Relaxed crystal structures

YNb3O9 (P21/m), relaxed in r2SCAN:
{"group": "P2_1/m", "cell": {"a": 5.25, "b": 7.442, "c": 8.227, "beta": 92.11}, "sites": [["Y", "2e", 0.0337, 0.25, 0.4353], ["Nb", "2a", 0, 0, 0], ["Nb", "4f", 0.4749, 0.0088, 0.699], ["O", "2e", 0.1003, 0.25, 0.9788], ["O", "2e", 0.3326, 0.25, 0.6541], ["O", "2e", 0.4234, 0.25, 0.3112], ["O", "4f", 0.1465, 0.5646, 0.7839], ["O", "4f", 0.258, 0.5432, 0.4651], ["O", "4f", 0.3275, 0.5575, 0.1185]]}

ScTa3O9 (P21/m), relaxed in r2SCAN:
{"group": "P2_1/m", "cell": {"a": 5.061, "b": 7.335, "c": 8.223, "beta": 92.59}, "sites": [["Sc", "2e", 0.0313, 0.25, 0.4361], ["Ta", "2a", 0, 0, 0], ["Ta", "4f", 0.4696, 0.0077, 0.6942], ["O", "2e", 0.114, 0.25, 0.974], ["O", "2e", 0.3114, 0.25, 0.6443], ["O", "2e", 0.3961, 0.25, 0.3157], ["O", "4f", 0.1398, 0.5722, 0.7811], ["O", "4f", 0.2509, 0.5547, 0.4687], ["O", "4f", 0.3356, 0.5628, 0.1184]]}

ScNb3O9 (P21/m), relaxed in r2SCAN:
{"group": "P2_1/m", "cell": {"a": 5.05, "b": 7.331, "c": 8.226, "beta": 92.29}, "sites": [["Sc", "2e", 0.0308, 0.25, 0.4366], ["Nb", "2a", 0, 0, 0], ["Nb", "4f", 0.4718, 0.0088, 0.6951], ["O", "2e", 0.114, 0.25, 0.9741], ["O", "2e", 0.3084, 0.25, 0.6437], ["O", "2e", 0.3957, 0.25, 0.3148], ["O", "4f", 0.1389, 0.5727, 0.7805], ["O", "4f", 0.2502, 0.5553, 0.4675], ["O", "4f", 0.3373, 0.5639, 0.1178]]}

NdTa3O9 (P21/m), relaxed in r2SCAN:
{"group": "P2_1/m", "cell": {"a": 5.404, "b": 7.546, "c": 8.217, "beta": 92.43}, "sites": [["Nd", "2e", 0.0333, 0.25, 0.4341], ["Ta", "2a", 0, 0, 0], ["Ta", "4f", 0.4739, 0.0073, 0.6992], ["O", "2e", 0.0866, 0.25, 0.9842], ["O", "2e", 0.3523, 0.25, 0.6608], ["O", "2e", 0.441, 0.25, 0.3116], ["O", "4f", 0.1544, 0.5558, 0.7869], ["O", "4f", 0.2662, 0.5377, 0.467], ["O", "4f", 0.3179, 0.5494, 0.1217]]}
